Relaxed structures: Mg2AgInS4

Films of Mg2AgInS4 with (010) faces were cut to different thicknesses. Each has the bulk's composition, and bare surfaces. Indices refer to the conventional cell of the ordered crystal (Cm). On the hexagonal axes of the simpler crystal in which Ag and In aren't told apart, (010) is of the type {11-20}. The in-plane lattice was held at the bulk's, and all atoms relaxed.

Mg2AgInS4 (Cm), relaxed in HSE06:
{"group": "Cm", "cell": {"a": 14.811, "b": 4.07, "c": 7.09, "beta": 117.48}, "sites": [["Ag", "2a", 0.0015, 0, 0.9972], ["In", "2a", 0.022, 0.5, 0.4848], ["Mg", "2a", 0.2633, 0, 0.9115], ["Mg", "2a", 0.27, 0.5, 0.4268], ["S", "2a", 0.0721, 0, 0.7177], ["S", "2a", 0.0855, 0.5, 0.2272], ["S", "2a", 0.3106, 0.5, 0.7983], ["S", "2a", 0.33, 0, 0.3089]]}

Mg2AgInS4 (Cm), relaxed in r2SCAN+D4:
{"group": "Cm", "cell": {"a": 14.728, "b": 4.053, "c": 7.032, "beta": 117.32}, "sites": [["Ag", "2a", 0.0006, 0, 0.0022], ["In", "2a", 0.4764, 0, 0.515], ["Mg", "2a", 0.229, 0, 0.5739], ["Mg", "2a", 0.2374, 0.5, 0.0874], ["S", "2a", 0.1692, 0.5, 0.6905], ["S", "2a", 0.1904, 0, 0.2023], ["S", "2a", 0.4137, 0, 0.7771], ["S", "2a", 0.4283, 0.5, 0.2792]]}

The (010) surface of Mg2AgInS4 (Cm), 4.1 Å film, relaxed in HSE06:
16
Lattice="13.1423 -0.0175 0 -0.1273 7.0887 0 0 0 15.0292" pbc="T T F"
S 4.282 3.571 6.111
S 1.058 6.059 6.216
S 7.609 6.116 6.386
S 10.853 3.69 6.713
Mg 3.339 5.585 6.797
Ag 6.494 3.911 7.136
In 0.03 4.164 7.228
Mg 9.729 5.708 7.384
Mg 3.222 2.173 7.645
In 6.665 0.611 7.801
Ag 13.129 0.358 7.893
Mg 9.974 2.032 8.232
S 4.346 0.155 8.316
S 1.102 2.581 8.643
S 7.693 2.506 8.814
S 10.916 0.018 8.918

The (010) surface of Mg2AgInS4 (Cm), 4.1 Å film, relaxed in PBEsol:
16
Lattice="12.9747 -0.0001 0 -0.1163 7.0329 0 0 0 15.0292" pbc="T T F"
S 1.277 6.102 6.115
S 4.28 3.493 6.204
S 10.698 3.737 6.47
S 7.287 6.043 6.564
Mg 3.485 5.566 6.963
In -0.001 4.317 7.122
Ag 6.39 3.694 7.314
Mg 9.476 5.604 7.389
Mg 3.047 2.087 7.641
Ag 12.935 0.178 7.716
In 6.545 0.801 7.907
Mg 10.031 2.05 8.066
S 0.858 2.526 8.465
S 4.269 0.221 8.56
S 10.71 7.01 8.825
S 7.822 2.586 8.914

The (010) surface of Mg2AgInS4 (Cm), 4.1 Å film, relaxed in r2SCAN:
16
Lattice="13.1416 -0.0213 0 -0.1293 7.0652 0 0 0 15.0292" pbc="T T F"
S 4.315 3.56 6.133
S 1.157 6.068 6.107
S 7.513 6.065 6.511
S 10.833 3.713 6.635
Mg 3.41 5.596 6.83
In 0.014 4.236 7.16
Ag 6.461 3.745 7.257
Mg 9.679 5.679 7.409
Mg 3.173 2.157 7.621
Ag 13.096 0.201 7.772
In 6.649 0.693 7.87
Mg 10.045 2.053 8.2
S 4.327 0.191 8.395
S 1.007 2.543 8.519
S 10.95 0.017 8.897
S 7.793 2.525 8.922

The (010) surface of Mg2AgInS4 (Cm), 4.1 Å film, relaxed in r2SCAN+D4:
16
Lattice="13.0874 -0.0263 0 -0.1315 7.0314 0 0 0 15.0292" pbc="T T F"
S 1.184 6.066 6.105
S 4.29 3.507 6.15
S 7.452 6.057 6.495
S 10.789 3.68 6.59
Mg 3.419 5.558 6.852
In 0.006 4.249 7.153
Ag 6.439 3.724 7.256
Mg 9.608 5.62 7.389
Mg 3.13 2.118 7.64
Ag 13.048 0.195 7.773
In 6.616 0.72 7.876
Mg 10.029 2.029 8.177
S 4.311 0.178 8.439
S 0.974 2.555 8.534
S 10.899 -0.021 8.879
S 7.793 2.537 8.925

The (010) surface of Mg2AgInS4 (Cm), 6.1 Å film, relaxed in HSE06:
24
Lattice="13.1423 -0.0175 0 -0.1273 7.0887 0 0 0 17.0585" pbc="T T F"
S 1.083 6.233 6.237
S 3.981 3.488 6.384
S 7.429 6.148 6.397
S 10.878 3.599 6.459
In 0.04 4.191 6.806
Mg 3.404 5.703 6.775
Mg 9.683 5.686 6.829
Ag 6.352 3.917 6.947
S 4.375 0.112 8.529
In 6.979 0.134 8.529
Mg 10.164 2.309 8.529
Mg 3.59 2.537 8.529
S 7.745 2.475 8.529
S 0.93 2.644 8.529
S 10.746 7.037 8.529
Ag 0.21 7.06 8.529
Ag 6.352 3.917 10.111
Mg 9.683 5.686 10.229
In 0.04 4.191 10.253
Mg 3.404 5.703 10.284
S 10.878 3.599 10.599
S 3.981 3.488 10.675
S 7.429 6.148 10.661
S 1.083 6.233 10.821

The (010) surface of Mg2AgInS4 (Cm), 6.1 Å film, relaxed in PBEsol:
24
Lattice="12.9747 -0.0001 0 -0.1163 7.0329 0 0 0 17.0585" pbc="T T F"
S 1.064 6.234 6.248
S 3.933 3.474 6.36
S 10.763 3.528 6.44
S 7.296 6.115 6.386
In 0.078 4.158 6.845
Mg 9.542 5.59 6.839
Mg 3.396 5.701 6.775
Ag 6.225 3.958 7.039
S 4.324 0.168 8.529
In 6.905 0.174 8.529
Mg 10.086 2.282 8.529
S 0.922 2.524 8.529
S 7.653 2.53 8.529
Mg 3.551 2.562 8.529
Ag 0.238 6.91 8.529
S 10.636 6.941 8.529
Ag 6.225 3.958 10.019
In 0.078 4.158 10.213
Mg 9.542 5.59 10.22
Mg 3.396 5.701 10.283
S 10.763 3.528 10.618
S 3.933 3.474 10.698
S 7.296 6.115 10.673
S 1.064 6.234 10.81

The (010) surface of Mg2AgInS4 (Cm), 6.1 Å film, relaxed in r2SCAN:
24
Lattice="13.1416 -0.0213 0 -0.1293 7.0652 0 0 0 17.0585" pbc="T T F"
S 1.082 6.238 6.226
S 3.967 3.488 6.382
S 7.418 6.115 6.393
S 10.89 3.572 6.453
In 0.056 4.181 6.815
Mg 9.677 5.649 6.823
Mg 3.409 5.712 6.762
Ag 6.313 3.911 7.017
S 4.376 0.131 8.529
In 6.985 0.136 8.529
Mg 10.192 2.293 8.529
Mg 3.565 2.535 8.529
S 7.77 2.476 8.529
S 0.924 2.593 8.529
Ag 0.216 6.974 8.529
S 10.75 6.993 8.529
Ag 6.313 3.911 10.042
In 0.056 4.181 10.244
Mg 9.677 5.649 10.235
Mg 3.409 5.712 10.296
S 10.89 3.572 10.605
S 3.967 3.488 10.677
S 7.418 6.115 10.665
S 1.082 6.238 10.832

The (010) surface of Mg2AgInS4 (Cm), 6.1 Å film, relaxed in r2SCAN+D4:
24
Lattice="13.0874 -0.0263 0 -0.1315 7.0314 0 0 0 17.0585" pbc="T T F"
S 1.075 6.227 6.223
S 3.936 3.466 6.377
S 10.848 3.532 6.447
S 7.376 6.093 6.389
In 0.063 4.164 6.811
Mg 9.628 5.602 6.819
Mg 3.399 5.695 6.754
Ag 6.278 3.886 7.019
S 4.359 0.133 8.529
In 6.959 0.139 8.529
Mg 10.167 2.268 8.529
Mg 3.544 2.525 8.529
S 7.748 2.476 8.529
S 0.919 2.578 8.529
Ag 0.221 6.94 8.529
S 10.702 6.934 8.529
Ag 6.278 3.886 10.04
In 0.063 4.164 10.248
Mg 9.628 5.602 10.239
Mg 3.399 5.695 10.304
S 10.848 3.532 10.611
S 3.936 3.466 10.681
S 7.376 6.093 10.67
S 1.075 6.227 10.836

The (010) surface of Mg2AgInS4 (Cm), 8.1 Å film, relaxed in HSE06:
32
Lattice="13.1423 -0.0175 0 -0.1273 7.0887 0 0 0 19.0877" pbc="T T F"
S 1.036 6.172 6.163
S 4.015 3.524 6.335
S 7.457 6.111 6.31
S 10.884 3.641 6.534
Mg 3.301 5.683 6.815
Ag 6.355 3.924 6.973
Mg 9.68 5.685 6.962
In 0.023 4.232 7.062
In 6.889 0.194 8.296
Ag 0.212 0.029 8.352
Mg 3.509 2.506 8.393
S 4.351 0.115 8.518
Mg 10.137 2.354 8.503
S 10.804 0.022 8.587
S 7.693 2.485 8.578
S 0.953 2.577 8.616
S 4.169 3.575 10.5
S 1.058 6.039 10.509
S 7.461 6.112 10.472
S 10.858 3.651 10.57
Mg 3.502 5.907 10.585
Ag 6.719 3.565 10.735
Mg 10.017 6.042 10.695
In 0.254 3.747 10.792
In 6.657 0.679 12.026
Ag 12.99 0.371 12.114
Mg 3.173 2.149 12.126
Mg 9.936 2.13 12.273
S 4.376 0.106 12.553
S 0.95 2.576 12.777
S 10.523 7.06 12.753
S 7.67 2.619 12.924

The (010) surface of Mg2AgInS4 (Cm), 8.1 Å film, relaxed in PBEsol:
32
Lattice="12.9747 -0.0001 0 -0.1163 7.0329 0 0 0 19.0877" pbc="T T F"
S 1.038 6.196 6.169
S 3.996 3.496 6.336
S 7.299 6.053 6.306
S 10.764 3.605 6.491
Mg 3.293 5.66 6.839
Mg 9.52 5.606 6.972
Ag 6.256 3.93 7.1
In 0.026 4.27 7.129
In 6.81 0.191 8.324
Mg 3.47 2.502 8.403
Ag 0.111 7.014 8.363
Mg 10.049 2.346 8.476
S 10.688 0.011 8.563
S 4.289 0.134 8.562
S 0.924 2.502 8.606
S 7.599 2.501 8.594
S 4.142 3.527 10.525
S 10.718 3.65 10.525
S 1.054 6.018 10.494
S 7.353 6.019 10.482
Mg 3.504 5.862 10.611
Ag 6.656 3.497 10.725
Mg 9.899 6.019 10.684
In 0.265 3.708 10.764
Ag 12.802 0.414 11.987
In 6.571 0.754 11.959
Mg 3.091 2.089 12.116
Mg 9.839 2.143 12.249
S 4.335 0.089 12.596
S 0.87 2.536 12.782
S 10.425 7.013 12.752
S 7.584 2.679 12.919

The (010) surface of Mg2AgInS4 (Cm), 8.1 Å film, relaxed in r2SCAN:
32
Lattice="13.1416 -0.0213 0 -0.1293 7.0652 0 0 0 19.0877" pbc="T T F"
S 1.044 6.185 6.143
S 4.021 3.517 6.347
S 7.437 6.072 6.302
S 10.892 3.626 6.529
Mg 3.309 5.684 6.798
Mg 9.668 5.656 6.947
Ag 6.332 3.913 7.063
In 0.024 4.26 7.094
In 6.891 0.179 8.298
Mg 3.493 2.496 8.4
Ag 0.077 7.05 8.352
S 4.35 0.12 8.521
Mg 10.156 2.347 8.502
S 10.805 0.01 8.577
S 0.94 2.541 8.61
S 7.709 2.474 8.594
S 4.17 3.554 10.51
S 1.074 6.018 10.494
S 7.446 6.063 10.477
S 10.856 3.641 10.567
Mg 3.521 5.89 10.585
Ag 6.713 3.507 10.736
Mg 9.999 6.018 10.688
In 0.255 3.723 10.789
Ag 12.968 0.369 12.025
In 6.659 0.717 11.994
Mg 3.162 2.134 12.14
Mg 9.944 2.141 12.29
S 4.386 0.104 12.559
S 10.528 7.039 12.741
S 0.931 2.55 12.785
S 7.679 2.641 12.945

The (010) surface of Mg2AgInS4 (Cm), 8.1 Å film, relaxed in r2SCAN+D4:
32
Lattice="13.0874 -0.0263 0 -0.1315 7.0314 0 0 0 19.0877" pbc="T T F"
S 1.04 6.172 6.139
S 3.997 3.488 6.348
S 7.393 6.049 6.295
S 10.848 3.591 6.521
Mg 3.3 5.661 6.793
Mg 9.618 5.614 6.941
Ag 6.3 3.889 7.076
In 0.025 4.249 7.095
In 6.865 0.182 8.298
Mg 3.473 2.478 8.403
Ag 0.076 7.02 8.351
S 4.333 0.114 8.527
Mg 10.125 2.327 8.501
S 10.758 -0.007 8.575
S 0.932 2.53 8.615
S 7.686 2.47 8.602
S 4.148 3.522 10.513
S 1.076 5.999 10.485
S 7.41 6.033 10.473
S 10.81 3.616 10.56
Mg 3.516 5.856 10.587
Ag 6.685 3.491 10.736
Mg 9.951 5.98 10.685
In 0.256 3.71 10.79
Ag 12.91 0.36 12.011
In 6.634 0.72 11.993
Mg 3.14 2.112 12.147
Mg 9.909 2.132 12.294
S 4.37 0.089 12.567
S 10.475 6.991 12.74
S 0.915 2.547 12.793
S 7.65 2.644 12.949

The (010) surface of Mg2AgInS4 (Cm), 10.1 Å film, relaxed in HSE06:
40
Lattice="13.1423 -0.0175 0 -0.1273 7.0887 0 0 0 21.1169" pbc="T T F"
S 1.062 6.198 6.152
S 3.947 3.5 6.358
S 7.402 6.134 6.387
S 10.864 3.641 6.501
Mg 3.333 5.691 6.823
Ag 6.289 3.941 6.928
In 0.015 4.232 6.938
Mg 9.638 5.68 6.926
In 6.907 0.195 8.434
Ag 0.099 7.074 8.354
S 10.817 0.028 8.517
S 4.351 0.128 8.536
Mg 10.102 2.355 8.494
Mg 3.529 2.515 8.458
S 7.685 2.501 8.471
S 0.941 2.563 8.509
S 4.076 3.609 10.558
Ag 6.635 3.568 10.558
S 10.851 3.643 10.558
In 0.222 3.773 10.558
Mg 3.5 5.957 10.558
Mg 9.978 6.031 10.558
S 1.028 6.073 10.558
S 7.482 6.084 10.558
S 10.817 0.028 12.6
S 4.351 0.128 12.581
Mg 10.102 2.355 12.623
S 7.685 2.501 12.646
S 0.941 2.563 12.608
In 6.907 0.195 12.683
Mg 3.529 2.515 12.659
Ag 0.099 7.074 12.763
Ag 6.289 3.941 14.189
In 0.015 4.232 14.179
Mg 9.638 5.68 14.191
Mg 3.333 5.691 14.294
S 10.864 3.641 14.616
S 7.402 6.134 14.73
S 3.947 3.5 14.759
S 1.062 6.198 14.965

The (010) surface of Mg2AgInS4 (Cm), 10.1 Å film, relaxed in PBEsol:
40
Lattice="12.9747 -0.0001 0 -0.1163 7.0329 0 0 0 21.1169" pbc="T T F"
S 1.069 6.205 6.164
S 3.933 3.469 6.337
S 7.239 6.097 6.396
S 10.735 3.593 6.489
Mg 3.345 5.667 6.825
In 0.017 4.255 7.015
Mg 9.466 5.59 6.956
Ag 6.182 3.961 7.083
Mg 3.489 2.521 8.45
Ag 0.128 6.957 8.355
S 10.702 0.006 8.503
In 6.827 0.226 8.465
Mg 10.013 2.338 8.5
S 0.92 2.472 8.5
S 7.59 2.542 8.521
S 4.288 0.16 8.555
S 4.022 3.601 10.558
Ag 6.526 3.59 10.558
S 10.732 3.603 10.558
In 0.27 3.704 10.558
Mg 3.457 5.943 10.558
S 0.983 6.049 10.558
S 7.395 6.008 10.558
Mg 9.89 5.976 10.558
S 10.702 0.006 12.614
S 4.288 0.16 12.562
Mg 10.013 2.338 12.617
S 0.92 2.472 12.617
S 7.59 2.542 12.595
In 6.827 0.226 12.652
Mg 3.489 2.521 12.667
Ag 0.128 6.957 12.762
Ag 6.182 3.961 14.034
In 0.017 4.255 14.102
Mg 9.466 5.59 14.161
Mg 3.345 5.667 14.292
S 10.735 3.593 14.628
S 7.239 6.097 14.721
S 3.933 3.469 14.78
S 1.069 6.205 14.953

The (010) surface of Mg2AgInS4 (Cm), 10.1 Å film, relaxed in r2SCAN:
40
Lattice="13.1416 -0.0213 0 -0.1293 7.0652 0 0 0 21.1169" pbc="T T F"
S 1.076 6.207 6.132
S 3.96 3.498 6.359
S 7.375 6.102 6.389
S 10.869 3.625 6.497
Mg 3.35 5.695 6.804
Mg 9.617 5.648 6.921
Ag 6.269 3.926 7.048
In 0.014 4.256 6.964
Ag 0.098 6.998 8.344
In 6.908 0.196 8.442
S 10.823 0.012 8.512
S 4.348 0.138 8.54
Mg 10.126 2.344 8.496
S 0.931 2.525 8.498
Mg 3.511 2.509 8.451
S 7.708 2.499 8.508
S 4.049 3.599 10.558
Ag 6.586 3.565 10.558
S 10.863 3.62 10.558
In 0.24 3.74 10.558
Mg 3.494 5.951 10.558
S 7.483 6.039 10.558
Mg 9.981 5.996 10.558
S 1.019 6.062 10.558
S 10.823 0.012 12.605
S 4.348 0.138 12.577
Mg 10.126 2.344 12.621
S 0.931 2.525 12.619
S 7.708 2.499 12.609
In 6.908 0.196 12.675
Mg 3.511 2.509 12.666
Ag 0.098 6.998 12.773
Ag 6.269 3.926 14.069
In 0.014 4.256 14.153
Mg 9.617 5.648 14.196
Mg 3.35 5.695 14.313
S 10.869 3.625 14.619
S 7.375 6.102 14.728
S 3.96 3.498 14.758
S 1.076 6.207 14.985

The (010) surface of Mg2AgInS4 (Cm), 10.1 Å film, relaxed in r2SCAN+D4:
40
Lattice="13.0874 -0.0263 0 -0.1315 7.0314 0 0 0 21.1169" pbc="T T F"
S 1.072 6.198 6.133
S 3.936 3.476 6.358
S 7.329 6.078 6.389
S 10.825 3.588 6.495
Mg 3.344 5.677 6.798
Mg 9.564 5.602 6.921
In 0.016 4.244 6.966
Ag 6.236 3.898 7.072
In 6.883 0.198 8.448
Ag 0.098 6.967 8.35
S 10.775 -0.009 8.514
S 4.33 0.139 8.546
Mg 10.099 2.32 8.499
S 0.924 2.511 8.5
Mg 3.491 2.496 8.452
S 7.687 2.494 8.522
Ag 6.542 3.547 10.558
S 4.019 3.579 10.558
S 10.821 3.589 10.558
In 0.247 3.726 10.558
Mg 3.479 5.927 10.558
Mg 9.936 5.949 10.558
S 1.015 6.047 10.558
S 7.447 6.006 10.558
S 10.775 -0.009 12.603
S 4.33 0.139 12.571
Mg 10.099 2.32 12.618
S 0.924 2.511 12.617
S 7.687 2.494 12.594
In 6.883 0.198 12.669
Mg 3.491 2.496 12.665
Ag 0.098 6.967 12.767
Ag 6.236 3.898 14.045
In 0.016 4.244 14.151
Mg 9.564 5.602 14.196
Mg 3.344 5.677 14.319
S 10.825 3.588 14.622
S 7.329 6.078 14.728
S 3.936 3.476 14.759
S 1.072 6.198 14.984
